Relaxed structures: monolayer ZrSe2 on Tl(10-10)

The learned potential PET-MAD placed the sheet on the contact. DFT then relaxed the sheet and the contact's outer planes.

The sheet on a slab of the contact (Se24Tl48Zr12), relaxed in r2SCAN+rVV10:
84
Lattice="-11.3769 0 0 3.7923 -13.1369 0 0 0 27.0552" pbc="T T F"
Tl 0.711 -12.316 6.984
Tl -5.451 -10.674 6.984
Tl -0.237 -9.032 6.984
Tl -6.399 -7.39 6.984
Tl -1.185 -5.747 6.984
Tl -7.348 -4.105 6.984
Tl -2.133 -2.463 6.984
Tl -8.296 -0.821 6.984
Tl -2.37 -11.495 7.979
Tl 2.844 -9.853 7.979
Tl -3.318 -8.211 7.979
Tl 1.896 -6.569 7.979
Tl -4.266 -4.926 7.979
Tl 0.948 -3.284 7.979
Tl -5.214 -1.642 7.979
Tl 0 0 7.979
Tl -4.977 -12.316 10.012
Tl 0.237 -10.674 10.012
Tl -5.926 -9.032 10.012
Tl -0.711 -7.39 10.012
Tl -6.874 -5.747 10.012
Tl -1.659 -4.105 10.012
Tl -7.822 -2.463 10.012
Tl -2.607 -0.821 10.012
Tl 3.318 -11.495 11.059
Tl -2.844 -9.853 11.059
Tl 2.37 -8.211 11.059
Tl -3.792 -6.569 11.059
Tl 1.422 -4.926 11.059
Tl -4.74 -3.284 11.059
Tl 0.474 -1.642 11.059
Tl -5.689 0 11.059
Tl 0.712 -12.422 13.143
Tl -6.364 -7.411 13.148
Tl -1.104 -5.773 13.133
Tl -7.327 -4.187 13.104
Tl -2.096 -2.492 13.109
Tl -8.343 -0.858 13.12
Tl -5.471 -10.665 13.173
Tl -0.193 -9.126 13.175
Tl -2.409 -11.544 13.975
Tl -3.248 -8.213 13.992
Tl 1.917 -6.673 14.139
Tl -5.285 -1.707 14.135
Tl -7.553 -13.116 14.247
Tl 2.837 -9.912 14.184
Tl -4.18 -4.944 14.171
Tl -10.366 -3.318 14.177
Se -5.745 -11.723 16.878
Se -1.935 -11.722 16.946
Se 1.838 -11.736 16.896
Se -7.634 -8.428 16.901
Se -3.846 -8.44 16.947
Se -0.057 -8.446 16.883
Se -9.533 -5.152 16.925
Se -5.755 -5.155 16.918
Se -1.956 -5.156 16.889
Se -7.643 -1.873 16.881
Se -3.831 -1.869 16.92
Se -0.062 -1.885 16.924
Zr -7.64 -12.806 18.514
Zr -3.859 -12.822 18.495
Zr -0.037 -12.832 18.533
Zr -5.754 -9.546 18.509
Zr -1.938 -9.534 18.535
Zr 1.835 -9.53 18.497
Zr -7.639 -6.252 18.532
Zr -0.059 -6.255 18.497
Zr -3.843 -6.24 18.527
Zr -9.527 -2.952 18.527
Zr -5.749 -2.957 18.51
Zr -1.942 -2.984 18.523
Se -7.644 -10.632 20.066
Se -3.853 -10.637 20.061
Se -0.039 -10.628 20.075
Se -5.744 -7.353 20.069
Se 1.835 -7.353 20.064
Se -1.944 -7.341 20.073
Se -7.636 -4.06 20.073
Se -3.852 -4.059 20.073
Se -0.048 -4.071 20.07
Se -9.533 -0.773 20.069
Se -5.751 -0.778 20.063
Se -1.938 -0.781 20.078

The sheet on a slab of the contact (Se24Tl64Zr12), relaxed in r2SCAN+rVV10:
100
Lattice="-11.3769 0 0 3.7923 -13.1369 0 0 0 30.2868" pbc="T T F"
Tl -4.977 -12.316 7.16
Tl 0.237 -10.674 7.16
Tl -5.926 -9.032 7.16
Tl -0.711 -7.39 7.16
Tl -6.874 -5.747 7.16
Tl -1.659 -4.105 7.16
Tl -7.822 -2.463 7.16
Tl -2.607 -0.821 7.16
Tl 3.318 -11.495 8.131
Tl -2.844 -9.853 8.131
Tl 2.37 -8.211 8.131
Tl -3.792 -6.569 8.131
Tl 1.422 -4.926 8.131
Tl -4.74 -3.284 8.131
Tl 0.474 -1.642 8.131
Tl -5.689 0 8.131
Tl 0.711 -12.316 10.17
Tl -5.451 -10.674 10.17
Tl -0.237 -9.032 10.17
Tl -6.399 -7.39 10.17
Tl -1.185 -5.747 10.17
Tl -7.348 -4.105 10.17
Tl -2.133 -2.463 10.17
Tl -8.296 -0.821 10.17
Tl -2.37 -11.495 11.21
Tl 2.844 -9.853 11.21
Tl -3.318 -8.211 11.21
Tl 1.896 -6.569 11.21
Tl -4.266 -4.926 11.21
Tl 0.948 -3.284 11.21
Tl -5.214 -1.642 11.21
Tl 0 0 11.21
Tl -4.977 -12.316 13.254
Tl 0.237 -10.674 13.254
Tl -5.926 -9.032 13.254
Tl -0.711 -7.39 13.254
Tl -6.874 -5.747 13.254
Tl -1.659 -4.105 13.254
Tl -7.822 -2.463 13.254
Tl -2.607 -0.821 13.254
Tl 3.318 -11.495 14.259
Tl -2.844 -9.853 14.259
Tl 2.37 -8.211 14.259
Tl -3.792 -6.569 14.259
Tl 1.422 -4.926 14.259
Tl -4.74 -3.284 14.259
Tl 0.474 -1.642 14.259
Tl -5.689 0 14.259
Tl 0.723 -12.393 16.413
Tl -5.466 -10.686 16.434
Tl -0.196 -9.097 16.427
Tl -6.366 -7.411 16.428
Tl -1.129 -5.773 16.385
Tl -7.321 -4.168 16.38
Tl -2.107 -2.494 16.382
Tl -8.325 -0.871 16.39
Tl -2.398 -11.543 17.163
Tl -3.251 -8.227 17.181
Tl 2.838 -9.896 17.344
Tl 1.913 -6.631 17.278
Tl -4.19 -4.954 17.332
Tl -10.387 -3.322 17.328
Tl -5.259 -1.699 17.297
Tl -11.356 -0.009 17.385
Se -5.746 -11.717 20.054
Se -1.94 -11.723 20.125
Se 1.833 -11.737 20.061
Se -7.634 -8.426 20.074
Se -3.853 -8.442 20.124
Se -0.066 -8.448 20.053
Se -9.536 -5.151 20.09
Se -5.759 -5.154 20.086
Se -1.962 -5.155 20.059
Se -7.648 -1.867 20.055
Se -3.837 -1.867 20.09
Se -0.063 -1.883 20.086
Zr -7.644 -12.805 21.678
Zr -3.863 -12.822 21.674
Zr -0.04 -12.831 21.711
Zr -5.757 -9.55 21.69
Zr -1.944 -9.527 21.715
Zr 1.83 -9.529 21.662
Zr -7.642 -6.253 21.707
Zr -0.063 -6.256 21.664
Zr -3.852 -6.234 21.699
Zr -9.532 -2.951 21.696
Zr -5.755 -2.953 21.68
Zr -1.946 -2.986 21.689
Se -7.649 -10.631 23.236
Se -3.852 -10.635 23.246
Se -0.039 -10.627 23.247
Se 1.832 -7.35 23.234
Se -5.746 -7.349 23.246
Se -1.945 -7.334 23.246
Se -7.638 -4.057 23.243
Se -3.851 -4.052 23.245
Se -0.05 -4.07 23.238
Se -9.537 -0.772 23.24
Se -5.748 -0.775 23.243
Se -1.936 -0.784 23.246
